Relaxed structures: Pnnm InS(100) on Pnma YF3(010)

2 cells of InS(100) on 3 of YF3(010), with [001] along [101]; the film is strained by +1.4% and −3.3% in the plane and +1.2% along its normal. The learned potential PET-MAD placed the film on the substrate, for up to three pairs of terminations. DFT then relaxed up to 6 Å on each side of the interface, with the rest of the substrate held and the rest of the film rigid, and the same atoms of each slab alone.

The interface (108 F, 40 In, 40 S and 36 Y atoms), relaxed in r2SCAN+rVV10:
224
Lattice="4.3396 6.3697 0 -8.6792 6.3697 0 0 0 60.48" pbc="T T F"
F -0.599 1.006 6.968
F -1.571 4.191 6.968
F 2.769 4.191 6.968
F -4.939 7.376 6.968
F -0.599 7.376 6.968
F -1.571 10.561 6.968
Y -1.828 2.375 8.237
F -3.891 3.318 8.193
F 0.448 3.318 8.193
Y -4.68 5.559 8.236
Y -0.341 5.559 8.236
F -6.954 6.501 8.192
F -2.614 6.501 8.192
F 1.725 6.501 8.192
Y -6.168 8.745 8.237
Y -1.828 8.745 8.237
F -3.891 9.688 8.193
Y -4.68 11.929 8.236
F -0.55 1.052 9.552
F -1.62 4.237 9.554
F 2.72 4.237 9.554
F -4.889 7.422 9.552
F -0.55 7.422 9.552
F -1.62 10.607 9.554
F -2.689 2.14 10.387
F -3.819 5.327 10.387
F 0.52 5.327 10.387
F -7.028 8.51 10.387
F -2.689 8.51 10.387
F -3.819 11.697 10.387
Y 0.273 0.836 11.679
F -0.369 3.051 11.688
Y -2.446 4.021 11.679
Y 1.893 4.021 11.679
F -6.138 6.234 11.689
F -1.799 6.234 11.689
F 2.541 6.234 11.689
Y -4.067 7.206 11.679
Y 0.272 7.206 11.679
F -4.709 9.421 11.688
F -0.369 9.421 11.688
Y -2.447 10.391 11.679
F -2.68 2.127 12.968
F -3.829 5.311 12.968
F 0.511 5.311 12.968
F -7.02 8.496 12.968
F -2.68 8.496 12.968
F -3.829 11.681 12.968
F -0.511 1.058 13.83
F -1.659 4.243 13.83
F 2.68 4.243 13.83
F -4.85 7.428 13.83
F -0.511 7.428 13.83
F -1.659 10.613 13.83
Y -1.898 2.351 15.108
F -3.97 3.319 15.108
F 0.369 3.319 15.108
Y -4.611 5.535 15.108
Y -0.272 5.535 15.108
F -6.879 6.504 15.108
F -2.539 6.504 15.108
F 1.801 6.504 15.108
Y -6.238 8.72 15.108
Y -1.898 8.72 15.108
F -3.97 9.689 15.108
Y -4.611 11.905 15.108
F -0.511 1.058 16.385
F -1.659 4.243 16.385
F 2.68 4.243 16.385
F -4.85 7.428 16.385
F -0.511 7.428 16.385
F -1.659 10.613 16.385
F -2.68 2.127 17.248
F -3.829 5.311 17.248
F 0.511 5.311 17.248
F -7.02 8.496 17.248
F -2.68 8.496 17.248
F -3.829 11.681 17.248
Y 0.272 0.834 18.525
F -0.369 3.051 18.525
Y -2.441 4.019 18.525
Y 1.898 4.019 18.525
F -6.14 6.235 18.525
F -1.801 6.235 18.525
F 2.539 6.235 18.525
Y -4.068 7.204 18.525
Y 0.272 7.204 18.525
F -4.709 9.42 18.525
F -0.369 9.42 18.525
Y -2.441 10.389 18.525
F -2.68 2.127 19.803
F -3.829 5.311 19.803
F 0.511 5.311 19.803
F -7.02 8.496 19.803
F -2.68 8.496 19.803
F -3.829 11.681 19.803
F -0.511 1.058 20.665
F -1.659 4.243 20.665
F 2.68 4.243 20.665
F -4.85 7.428 20.665
F -0.511 7.428 20.665
F -1.659 10.613 20.665
Y -1.893 2.349 21.932
F -3.973 3.325 21.946
F 0.382 3.327 21.945
Y -4.623 5.54 21.948
Y -0.283 5.537 21.94
F -6.88 6.511 21.938
F -2.55 6.515 21.946
F 1.805 6.496 21.942
Y -6.226 8.722 21.945
F -3.966 9.689 21.932
Y -4.612 11.903 21.942
Y -1.896 8.726 21.96
F -0.5 1.055 23.218
F -1.668 4.23 23.216
F -0.524 7.412 23.232
F -1.661 10.614 23.243
F 2.724 4.216 23.261
F -4.869 7.42 23.255
F -2.697 2.097 24.041
F -3.815 5.326 24.081
F 0.561 5.296 24.052
F -7.033 8.507 24.086
F -2.734 8.519 24.106
F -3.78 11.695 24.068
Y -2.521 3.971 25.343
F -0.41 9.427 25.317
Y 0.303 0.831 25.35
F -0.465 3.07 25.375
Y 1.839 4.001 25.382
F -6.08 6.234 25.448
F -1.678 6.171 25.353
F 2.583 6.257 25.37
Y -4.014 7.156 25.415
Y 0.34 7.169 25.355
Y -2.492 10.398 25.414
F -4.721 9.421 25.542
F -2.78 2.161 26.629
F -2.526 8.347 26.63
F -3.872 11.789 26.615
F 1.466 2.213 26.652
F -3.615 5.364 26.664
F 0.626 5.358 26.653
S -1.426 10.444 28.102
S -4.918 7.864 28.348
In -2.768 8.692 28.986
In -5.337 5.849 29.669
S -1.069 7.511 30.447
S -3.321 4.526 30.506
In -4.674 10.187 31.003
In -7.241 7.058 31.3
S 3.454 6.365 31.706
In 0.054 9.144 32.008
In -2.017 5.89 32.118
S 1.85 2.932 32.344
S -4.004 7.315 32.895
S -1.94 10.536 32.904
In -0.012 4.325 33.308
In 2.012 7.618 33.33
In -5.383 5.927 34.521
In -3.241 9.093 34.537
S -0.766 2.477 34.922
S 1.429 5.69 34.916
S -3.408 4.503 35.176
S -1.242 7.689 35.184
In -7.454 7.474 35.641
In -5.284 10.659 35.641
In -2.029 5.885 36.798
In 0.14 9.07 36.798
S -6.668 9.271 37.281
S -4.498 12.456 37.281
S -4.031 7.316 37.427
S -1.861 10.501 37.427
In 0.014 4.33 37.911
In 2.183 7.515 37.911
In -5.408 5.922 39.066
In -3.238 9.107 39.066
S -0.775 2.535 39.551
S 1.395 5.72 39.551
S -3.409 4.493 39.697
S -1.239 7.677 39.697
In -7.454 7.474 40.181
In -5.284 10.659 40.181
In -2.029 5.885 41.338
In 0.14 9.07 41.338
S -6.668 9.271 41.821
S -4.498 12.456 41.821
S -4.031 7.316 41.967
S -1.861 10.501 41.967
In 0.014 4.33 42.451
In 2.183 7.515 42.451
In -5.408 5.922 43.606
In -3.238 9.107 43.606
S -0.775 2.535 44.091
S 1.395 5.72 44.091
S -3.409 4.493 44.236
S -1.239 7.677 44.236
In -7.454 7.474 44.72
In -5.284 10.659 44.72
In -2.029 5.885 45.877
In 0.14 9.07 45.877
S -6.668 9.271 46.361
S -4.498 12.456 46.361
S -4.031 7.316 46.507
S -1.861 10.501 46.507
In 0.018 4.307 46.929
In 2.188 7.491 46.929
In -5.522 6.007 48.107
In -3.352 9.192 48.107
S -0.829 2.552 48.585
S 1.341 5.737 48.585
S -3.64 4.662 49.167
S -1.47 7.847 49.167
In -7.501 7.524 49.424
In -5.331 10.708 49.424
In -1.462 5.513 50.221
In 0.707 8.698 50.221
S -6.574 9.228 51.013
S -4.404 12.413 51.013
In 0.231 4.19 52.141
In 2.401 7.375 52.141
S -1.097 2.766 53.529
S 1.073 5.951 53.529

The strained slab of Pnnm InS(100) alone (40 In and 40 S atoms), relaxed in r2SCAN+rVV10:
80
Lattice="4.3396 6.3697 0 -8.6792 6.3697 0 0 0 40.32" pbc="T T F"
S -2.073 10.656 7.343
S -4.352 7.548 7.369
In -5.188 5.78 8.748
In -3.025 8.972 8.753
S -3.322 4.445 9.908
S -1.158 7.629 9.906
In -6.896 7.115 10.642
In -4.701 10.343 10.644
S 3.762 6.415 11.313
In -2.051 5.906 11.474
In 0.07 9.122 11.478
S 1.878 3.035 11.794
S -4.031 7.293 12.364
S -1.928 10.52 12.361
In -0.04 4.384 12.755
In 2.067 7.61 12.768
In -5.395 5.903 13.993
In -3.236 9.073 13.996
S -0.736 2.503 14.363
S 1.447 5.705 14.363
S -3.402 4.494 14.623
S -1.229 7.68 14.625
In -7.445 7.471 15.084
In -5.276 10.656 15.084
In -2.021 5.882 16.241
In 0.149 9.067 16.241
S -6.659 9.268 16.725
S -4.489 12.453 16.725
S -4.022 7.312 16.87
S -1.853 10.497 16.87
In 0.022 4.327 17.355
In 2.192 7.512 17.355
In -5.399 5.919 18.51
In -3.229 9.104 18.51
S -0.767 2.532 18.994
S 1.403 5.717 18.994
S -3.4 4.489 19.14
S -1.23 7.674 19.14
In -7.445 7.471 19.624
In -5.276 10.656 19.624
In -2.021 5.882 20.781
In 0.149 9.067 20.781
S -6.659 9.268 21.265
S -4.489 12.453 21.265
S -4.022 7.312 21.41
S -1.853 10.497 21.41
In 0.022 4.327 21.894
In 2.192 7.512 21.894
In -5.399 5.919 23.049
In -3.229 9.104 23.049
S -0.767 2.532 23.534
S 1.403 5.717 23.534
S -3.4 4.489 23.68
S -1.23 7.674 23.68
In -7.445 7.471 24.164
In -5.276 10.656 24.164
In -2.021 5.882 25.321
In 0.149 9.067 25.321
S -6.659 9.268 25.805
S -4.489 12.453 25.805
S -4.022 7.312 25.95
S -1.853 10.497 25.95
In 0.027 4.303 26.372
In 2.197 7.488 26.372
In -5.513 6.003 27.55
In -3.343 9.188 27.55
S -0.82 2.549 28.028
S 1.35 5.734 28.028
S -3.632 4.659 28.61
S -1.462 7.844 28.61
In -7.493 7.52 28.867
In -5.323 10.705 28.867
In -1.454 5.51 29.664
In 0.716 8.695 29.664
S -6.566 9.225 30.456
S -4.396 12.41 30.456
In 0.24 4.187 31.584
In 2.41 7.372 31.584
S -1.088 2.763 32.972
S 1.081 5.948 32.972
